Relaxed surfaces of Ba2NiWO6 (Fm-3m)

Miller indices refer to the conventional cell with roughly a = 8.1 Å. A slab's termination, or an adsorbate's site, needn't be the most stable one. Unless it was free, the lattice is the bulk crystal's, which may come from another functional.

A (100) slab with H2O added as an adsorbate (16 Ba, 2 H, 8 Ni, 49 O and 8 W atoms), relaxed in r2SCAN+U with the first 32 atoms held:
83
Lattice="11.4368 0 0 0 11.4368 0 0 0 23.887" pbc="T T F"
O 2.858 2.86 6.724
O 8.575 2.857 6.724
O 2.856 8.577 6.723
O 8.576 8.577 6.723
Ba 5.714 2.857 6.891
Ba 11.432 2.859 6.892
Ba 5.714 8.576 6.891
Ba 11.432 8.578 6.89
W 2.855 2.858 8.546
W 8.573 2.858 8.546
W 2.855 8.577 8.545
W 8.574 8.577 8.545
O 1.434 1.514 8.629
O 4.278 1.511 8.628
O 7.152 1.513 8.631
O 9.997 1.512 8.628
O 1.434 4.206 8.627
O 4.28 4.204 8.63
O 7.152 4.205 8.627
O 9.997 4.204 8.63
O 1.433 7.231 8.629
O 4.278 7.23 8.627
O 7.152 7.231 8.629
O 9.997 7.231 8.628
O 1.433 9.924 8.627
O 4.278 9.922 8.629
O 7.152 9.924 8.626
O 9.996 9.923 8.63
Ni 11.433 0 8.886
Ni 5.714 5.717 8.886
Ni 11.432 5.718 8.886
Ni 5.714 11.435 8.886
O 2.85 2.864 10.544
O 8.58 2.861 10.548
O 2.858 8.583 10.533
O 8.57 8.592 10.533
Ba 2.861 5.721 10.583
Ba 8.564 5.715 10.581
Ba 2.863 11.435 10.588
Ba 8.572 11.434 10.592
O 5.718 0.009 10.848
Ba 11.431 2.848 10.796
Ba 5.714 2.858 10.804
O 0.024 5.663 10.841
O 5.71 5.711 10.843
Ba 0.001 8.582 10.794
Ba 5.711 8.579 10.804
O 11.417 11.415 10.858
Ni 2.861 2.867 12.51
Ni 8.566 2.858 12.521
Ni 2.857 8.58 12.493
Ni 8.559 8.565 12.492
O 10.002 7.034 12.624
O 1.418 1.35 12.744
O 1.416 7.065 12.716
O 4.288 7.067 12.745
O 7.126 7.073 12.737
W 5.726 0.006 12.844
O 4.295 1.35 12.765
O 7.14 1.348 12.77
O 10.003 1.309 12.768
O 1.4 4.369 12.823
O 4.286 4.376 12.76
O 7.133 4.38 12.761
O 10.024 4.362 12.805
W 5.715 5.713 12.838
W 11.416 5.71 12.815
O 10.048 10.028 12.839
O 1.434 10.093 12.766
O 4.301 10.095 12.752
O 7.147 10.095 12.751
W 0.015 0.015 12.856
H 10.294 8.918 14.33
Ba 2.852 5.764 14.491
Ba 8.555 5.836 14.534
Ba 2.877 11.428 14.509
Ba 8.573 11.363 14.55
O 0.039 0.021 14.671
O 5.707 5.739 14.658
O 11.386 5.906 14.653
O 5.718 11.425 14.666
H 10.704 7.635 15.046
O 10.071 8.385 15.129

A (100) slab with H2O added as an adsorbate (16 Ba, 2 H, 8 Ni, 49 O and 8 W atoms), relaxed in r2SCAN+U with the first 32 atoms held:
83
Lattice="11.4368 0 0 0 11.4368 0 0 0 23.887" pbc="T T F"
O 2.858 2.86 6.724
O 8.575 2.857 6.724
O 2.856 8.577 6.723
O 8.576 8.577 6.723
Ba 5.714 2.857 6.891
Ba 11.432 2.859 6.892
Ba 5.714 8.576 6.891
Ba 11.432 8.578 6.89
W 2.855 2.858 8.546
W 8.573 2.858 8.546
W 2.855 8.577 8.545
W 8.574 8.577 8.545
O 1.434 1.514 8.629
O 4.278 1.511 8.628
O 7.152 1.513 8.631
O 9.997 1.512 8.628
O 1.434 4.206 8.627
O 4.28 4.204 8.63
O 7.152 4.205 8.627
O 9.997 4.204 8.63
O 1.433 7.231 8.629
O 4.278 7.23 8.627
O 7.152 7.231 8.629
O 9.997 7.231 8.628
O 1.433 9.924 8.627
O 4.278 9.922 8.629
O 7.152 9.924 8.626
O 9.996 9.923 8.63
Ni 11.433 0 8.886
Ni 5.714 5.717 8.886
Ni 11.432 5.718 8.886
Ni 5.714 11.435 8.886
O 2.843 2.85 10.538
O 8.585 2.85 10.547
O 2.849 8.585 10.531
Ba 2.852 5.726 10.598
Ba 8.566 5.732 10.607
O 8.569 8.58 10.552
Ba 2.897 11.431 10.569
Ba 8.57 11.425 10.58
Ba 0.007 8.548 10.744
O 5.702 0.031 10.832
Ba 5.714 2.872 10.789
Ba 11.427 2.922 10.755
O 0.012 5.693 10.838
O 5.682 5.685 10.833
Ba 5.72 8.568 10.808
O 0.011 0.016 10.883
Ni 2.902 2.912 12.503
Ni 8.543 2.871 12.521
Ni 2.858 8.581 12.491
Ni 8.496 8.513 12.647
O 7.08 7.036 12.699
O 10.031 7.037 12.704
O 4.269 7.053 12.736
O 4.308 10.096 12.739
O 7.14 10.13 12.691
W 5.75 0.026 12.818
O 9.999 1.237 12.767
O 4.28 1.348 12.761
O 7.129 1.365 12.754
O 1.434 1.457 12.822
O 10.025 4.348 12.771
O 1.431 4.384 12.763
O 4.282 4.357 12.754
O 7.126 4.369 12.758
W 5.707 5.702 12.834
O 1.4 7.089 12.755
O 10.13 9.913 12.802
O 1.458 10.158 12.752
W 0.127 0.164 12.852
W 11.41 5.704 12.854
H 10.632 9.273 13.326
Ba 2.844 5.751 14.497
Ba 2.992 11.387 14.536
Ba 8.511 5.871 14.6
Ba 8.538 11.209 14.62
O 5.712 11.424 14.649
O 5.679 5.717 14.654
O 0.004 5.75 14.672
O 0.019 11.376 14.651
O 8.695 8.538 14.786
H 9.649 8.452 14.911

A (100) slab with NH3 added as an adsorbate (16 Ba, 3 H, 1 N, 8 Ni, 48 O and 8 W atoms), relaxed in r2SCAN+U with the first 32 atoms held:
84
Lattice="11.4368 0 0 0 11.4368 0 0 0 23.887" pbc="T T F"
O 2.858 2.86 6.724
O 8.575 2.857 6.724
O 2.856 8.577 6.723
O 8.576 8.577 6.723
Ba 5.714 2.857 6.891
Ba 11.432 2.859 6.892
Ba 5.714 8.576 6.891
Ba 11.432 8.578 6.89
W 2.855 2.858 8.546
W 8.573 2.858 8.546
W 2.855 8.577 8.545
W 8.574 8.577 8.545
O 1.434 1.514 8.629
O 4.278 1.511 8.628
O 7.152 1.513 8.631
O 9.997 1.512 8.628
O 1.434 4.206 8.627
O 4.28 4.204 8.63
O 7.152 4.205 8.627
O 9.997 4.204 8.63
O 1.433 7.231 8.629
O 4.278 7.23 8.627
O 7.152 7.231 8.629
O 9.997 7.231 8.628
O 1.433 9.924 8.627
O 4.278 9.922 8.629
O 7.152 9.924 8.626
O 9.996 9.923 8.63
Ni 11.433 0 8.886
Ni 5.714 5.717 8.886
Ni 11.432 5.718 8.886
Ni 5.714 11.435 8.886
O 2.851 2.859 10.541
O 8.579 2.858 10.546
O 2.856 8.575 10.535
O 8.573 8.575 10.536
Ba 8.57 -0.001 10.587
Ba 2.858 5.72 10.584
Ba 8.571 5.718 10.587
Ba 2.859 11.434 10.585
O 0.004 0.019 10.846
O 5.713 0.005 10.844
Ba 5.714 2.857 10.802
Ba 11.432 2.861 10.796
O 5.713 5.71 10.845
Ba 0 8.576 10.8
Ba 5.711 8.577 10.804
O 11.432 5.711 10.852
Ni 2.858 2.855 12.505
Ni 8.567 2.853 12.517
Ni 2.854 8.578 12.496
Ni 8.564 8.58 12.497
O 7.136 7.061 12.744
O 1.418 10.088 12.745
O 4.291 10.092 12.746
O 7.133 10.084 12.744
O 10.019 10.094 12.716
W 5.72 0.004 12.839
W 11.423 0.01 12.83
O 1.41 1.348 12.773
O 4.291 1.347 12.76
O 7.135 1.339 12.76
O 10.014 1.343 12.787
O 1.412 4.365 12.774
O 4.29 4.37 12.759
O 7.135 4.371 12.765
O 10.01 4.38 12.775
W 5.717 5.713 12.838
W 11.433 5.703 12.844
O 1.423 7.06 12.754
O 4.294 7.062 12.75
O 10.024 7.08 12.761
Ba 2.863 5.73 14.494
Ba 8.556 5.783 14.524
H 10.464 8.167 14.533
Ba 8.558 11.327 14.543
Ba 2.86 11.419 14.487
O 5.712 5.728 14.66
O 11.435 5.756 14.669
O 0.003 11.37 14.667
O 5.711 11.42 14.66
H 10.779 9.581 15.223
N 10.207 8.736 15.345
H 10.589 8.253 16.153

A (100) slab with NH3 added as an adsorbate (16 Ba, 3 H, 1 N, 8 Ni, 48 O and 8 W atoms, net moment 2 μB), relaxed in r2SCAN+U with the first 32 atoms held:
84
Lattice="11.4368 0 0 0 11.4368 0 0 0 23.887" pbc="T T F"
O 2.858 2.86 6.724
O 8.575 2.857 6.724
O 2.856 8.577 6.723
O 8.576 8.577 6.723
Ba 5.714 2.857 6.891
Ba 11.432 2.859 6.892
Ba 5.714 8.576 6.891
Ba 11.432 8.578 6.89
W 2.855 2.858 8.546
W 8.573 2.858 8.546
W 2.855 8.577 8.545
W 8.574 8.577 8.545
O 1.434 1.514 8.629
O 4.278 1.511 8.628
O 7.152 1.513 8.631
O 9.997 1.512 8.628
O 1.434 4.206 8.627
O 4.28 4.204 8.63
O 7.152 4.205 8.627
O 9.997 4.204 8.63
O 1.433 7.231 8.629
O 4.278 7.23 8.627
O 7.152 7.231 8.629
O 9.997 7.231 8.628
O 1.433 9.924 8.627
O 4.278 9.922 8.629
O 7.152 9.924 8.626
O 9.996 9.923 8.63
Ni 11.433 0 8.886
Ni 5.714 5.717 8.886
Ni 11.432 5.718 8.886
Ni 5.714 11.435 8.886
O 2.83 2.839 10.538
O 8.594 2.843 10.54
O 2.847 8.583 10.538
Ba 2.837 5.719 10.592
Ba 8.532 5.732 10.611
O 8.586 8.585 10.595
Ba 2.95 11.429 10.562
Ba 8.545 11.422 10.568
O 0.112 0.125 10.841
Ba 5.707 2.842 10.797
Ba 11.43 2.976 10.773
O 5.612 5.622 10.837
O 11.41 5.751 10.832
Ba 5.734 8.511 10.836
Ba 11.415 8.561 10.816
O 5.736 11.423 10.814
Ni 2.855 2.861 12.512
Ni 8.557 2.866 12.505
Ni 2.867 8.579 12.502
Ni 8.577 8.587 12.596
O 7.203 10.066 12.616
W 0.105 0.115 12.703
O 4.373 1.296 12.729
O 7.218 1.297 12.705
O 9.943 4.416 12.728
O 6.962 6.892 12.723
O 9.945 7.1 12.661
O 4.376 10.04 12.743
O 10.17 1.429 12.84
O 4.175 4.287 12.756
O 7.044 4.262 12.783
O 1.331 4.431 12.758
W 11.364 5.773 12.84
O 4.188 6.994 12.759
O 1.341 7.127 12.777
O 1.535 10.201 12.754
O 10.277 10.24 12.816
W 5.797 11.392 12.8
O 1.503 1.441 12.893
W 5.619 5.629 12.858
Ba 3.022 0.022 14.507
Ba 2.775 5.701 14.513
Ba 8.471 5.689 14.481
N 8.585 8.711 14.501
Ba 8.617 11.391 14.531
O 5.808 11.387 14.626
O 5.574 5.62 14.683
O 11.324 5.785 14.66
O 0.177 11.386 14.845
H 9.392 8.23 14.889
H 7.72 8.343 14.897
H 0.073 10.432 14.957

A (100) slab with NH3 added as an adsorbate (16 Ba, 3 H, 1 N, 8 Ni, 48 O and 8 W atoms), relaxed in r2SCAN+U with the first 32 atoms held:
84
Lattice="11.4368 0 0 0 11.4368 0 0 0 23.887" pbc="T T F"
O 2.858 2.86 6.724
O 8.575 2.857 6.724
O 2.856 8.577 6.723
O 8.576 8.577 6.723
Ba 5.714 2.857 6.891
Ba 11.432 2.859 6.892
Ba 5.714 8.576 6.891
Ba 11.432 8.578 6.89
W 2.855 2.858 8.546
W 8.573 2.858 8.546
W 2.855 8.577 8.545
W 8.574 8.577 8.545
O 1.434 1.514 8.629
O 4.278 1.511 8.628
O 7.152 1.513 8.631
O 9.997 1.512 8.628
O 1.434 4.206 8.627
O 4.28 4.204 8.63
O 7.152 4.205 8.627
O 9.997 4.204 8.63
O 1.433 7.231 8.629
O 4.278 7.23 8.627
O 7.152 7.231 8.629
O 9.997 7.231 8.628
O 1.433 9.924 8.627
O 4.278 9.922 8.629
O 7.152 9.924 8.626
O 9.996 9.923 8.63
Ni 11.433 0 8.886
Ni 5.714 5.717 8.886
Ni 11.432 5.718 8.886
Ni 5.714 11.435 8.886
O 2.851 2.86 10.546
O 8.577 2.859 10.541
O 2.857 8.58 10.536
O 8.573 8.58 10.535
Ba 2.86 5.718 10.586
Ba 8.572 5.72 10.585
Ba 2.857 11.435 10.588
Ba 8.573 11.434 10.584
O 5.717 0.007 10.845
Ba 5.715 2.859 10.802
Ba 11.435 2.857 10.796
O 5.719 5.712 10.844
O 11.426 5.693 10.847
Ba 5.718 8.575 10.804
Ba 11.43 8.579 10.799
O 0 0.004 10.852
Ni 2.862 2.863 12.517
Ni 8.574 2.862 12.505
Ni 2.861 8.573 12.499
Ni 8.579 8.575 12.496
O 1.412 7.057 12.712
O 4.296 7.07 12.741
O 7.138 7.062 12.747
O 10.011 7.064 12.74
O 4.294 10.092 12.743
W 5.715 0.003 12.837
W 11.433 0.015 12.846
O 1.419 1.336 12.775
O 4.293 1.345 12.765
O 7.14 1.346 12.759
O 10.018 1.352 12.769
O 1.414 4.372 12.789
O 4.295 4.378 12.758
O 7.138 4.37 12.761
O 10.018 4.367 12.775
W 0.007 5.706 12.831
W 5.711 5.712 12.837
O 1.408 10.074 12.763
O 7.136 10.091 12.752
O 10.007 10.094 12.753
Ba 8.571 5.733 14.488
Ba 2.878 5.826 14.543
H 0.973 8.97 14.502
Ba 2.88 11.37 14.522
Ba 8.566 11.424 14.496
O 5.713 5.734 14.659
O 11.421 5.783 14.667
O 5.715 11.426 14.66
O 11.423 11.404 14.67
H 0.646 7.571 15.219
N 1.224 8.415 15.326
H 0.836 8.92 16.117

A (100) slab with NH3 added as an adsorbate (16 Ba, 3 H, 1 N, 8 Ni, 48 O and 8 W atoms), relaxed in r2SCAN+U with the first 32 atoms held:
84
Lattice="11.4368 0 0 0 11.4368 0 0 0 23.887" pbc="T T F"
O 2.858 2.86 6.724
O 8.575 2.857 6.724
O 2.856 8.577 6.723
O 8.576 8.577 6.723
Ba 5.714 2.857 6.891
Ba 11.432 2.859 6.892
Ba 5.714 8.576 6.891
Ba 11.432 8.578 6.89
W 2.855 2.858 8.546
W 8.573 2.858 8.546
W 2.855 8.577 8.545
W 8.574 8.577 8.545
O 1.434 1.514 8.629
O 4.278 1.511 8.628
O 7.152 1.513 8.631
O 9.997 1.512 8.628
O 1.434 4.206 8.627
O 4.28 4.204 8.63
O 7.152 4.205 8.627
O 9.997 4.204 8.63
O 1.433 7.231 8.629
O 4.278 7.23 8.627
O 7.152 7.231 8.629
O 9.997 7.231 8.628
O 1.433 9.924 8.627
O 4.278 9.922 8.629
O 7.152 9.924 8.626
O 9.996 9.923 8.63
Ni 11.433 0 8.886
Ni 5.714 5.717 8.886
Ni 11.432 5.718 8.886
Ni 5.714 11.435 8.886
O 2.835 2.843 10.539
O 8.593 2.843 10.547
O 2.844 8.589 10.537
Ba 2.861 5.721 10.598
Ba 8.568 5.741 10.609
O 8.582 8.587 10.559
Ba 2.917 11.433 10.563
Ba 8.516 11.414 10.575
O 0.037 0.048 10.84
O 5.691 0.03 10.826
Ba -0.001 2.934 10.782
Ba 5.71 2.875 10.801
O 0.028 5.693 10.839
O 5.69 5.693 10.836
Ba 11.411 8.507 10.802
Ba 5.741 8.563 10.819
Ni 2.866 2.878 12.509
Ni 8.561 2.881 12.516
Ni 2.868 8.566 12.499
W 0 0.019 12.695
O 4.27 1.362 12.735
O 7.131 1.363 12.735
O 7.101 7.029 12.707
O 10.056 7.027 12.713
Ni 8.577 8.572 12.739
O 4.284 10.105 12.737
O 7.1 10.136 12.698
O 10.087 10.132 12.727
W 5.726 0.018 12.821
O 10.074 1.34 12.838
O 1.43 4.356 12.764
O 4.28 4.361 12.751
O 7.131 4.361 12.754
O 10.024 4.359 12.764
W 5.719 5.709 12.837
O 1.429 7.06 12.76
O 4.287 7.062 12.751
O 1.402 10.11 12.784
O 1.382 1.347 12.854
W 11.431 5.705 12.861
Ba 2.922 0.018 14.489
Ba 2.868 5.711 14.499
Ba 8.559 5.789 14.546
O 5.686 0.025 14.647
Ba 8.521 11.385 14.569
O 0.02 5.722 14.679
O 5.693 5.711 14.659
N 8.585 8.653 14.822
O 0.011 11.281 14.823
H 11.415 10.324 14.946
H 9.399 8.443 15.396
H 7.745 8.503 15.377

A (100) slab (16 Ba, 8 Ni, 48 O and 8 W atoms), relaxed in r2SCAN+U with the first 32 atoms held:
80
Lattice="11.4368 0 0 0 11.4368 0 0 0 23.887" pbc="T T F"
O 2.858 2.86 6.724
O 8.575 2.857 6.724
O 2.856 8.577 6.723
O 8.576 8.577 6.723
Ba 5.714 2.857 6.891
Ba 11.432 2.859 6.892
Ba 5.714 8.576 6.891
Ba 11.432 8.578 6.89
W 2.855 2.858 8.546
W 8.573 2.858 8.546
W 2.855 8.577 8.545
W 8.574 8.577 8.545
O 1.434 1.514 8.629
O 4.278 1.511 8.628
O 7.152 1.513 8.631
O 9.997 1.512 8.628
O 1.434 4.206 8.627
O 4.28 4.204 8.63
O 7.152 4.205 8.627
O 9.997 4.204 8.63
O 1.433 7.231 8.629
O 4.278 7.23 8.627
O 7.152 7.231 8.629
O 9.997 7.231 8.628
O 1.433 9.924 8.627
O 4.278 9.922 8.629
O 7.152 9.924 8.626
O 9.996 9.923 8.63
Ni 11.433 0 8.886
Ni 5.714 5.717 8.886
Ni 11.432 5.718 8.886
Ni 5.714 11.435 8.886
O 2.854 2.859 10.539
O 8.574 2.858 10.54
O 2.856 8.576 10.537
O 8.572 8.577 10.538
Ba 2.857 5.719 10.582
Ba 8.575 5.719 10.585
Ba 2.855 11.434 10.584
Ba 8.575 11.434 10.584
O 5.716 -0.001 10.848
Ba 5.716 2.858 10.801
Ba 11.432 2.859 10.799
O 5.716 5.718 10.848
O 11.43 5.717 10.848
Ba 5.716 8.576 10.805
Ba 11.433 8.579 10.808
O 11.435 11.434 10.848
Ni 2.859 2.858 12.5
Ni 8.574 2.86 12.502
Ni 2.856 8.578 12.499
Ni 8.578 8.575 12.5
W -0.001 0.002 12.841
W 5.716 -0.001 12.841
O 1.416 1.347 12.758
O 4.292 1.347 12.758
O 7.138 1.345 12.759
O 10.014 1.345 12.759
O 1.418 4.37 12.758
O 4.293 4.37 12.754
O 7.136 4.371 12.763
O 10.011 4.371 12.76
W 0 5.717 12.84
W 5.715 5.716 12.842
O 1.417 7.064 12.751
O 4.289 7.063 12.756
O 7.136 7.063 12.759
O 10.009 7.063 12.758
O 1.423 10.09 12.757
O 4.293 10.09 12.757
O 7.137 10.091 12.76
O 10.01 10.09 12.755
Ba 2.859 5.721 14.497
Ba 8.58 5.721 14.495
Ba 2.86 11.433 14.496
Ba 8.576 11.432 14.495
O 5.711 0 14.663
O 0.001 5.719 14.663
O 5.704 5.718 14.664
O 11.434 11.433 14.663
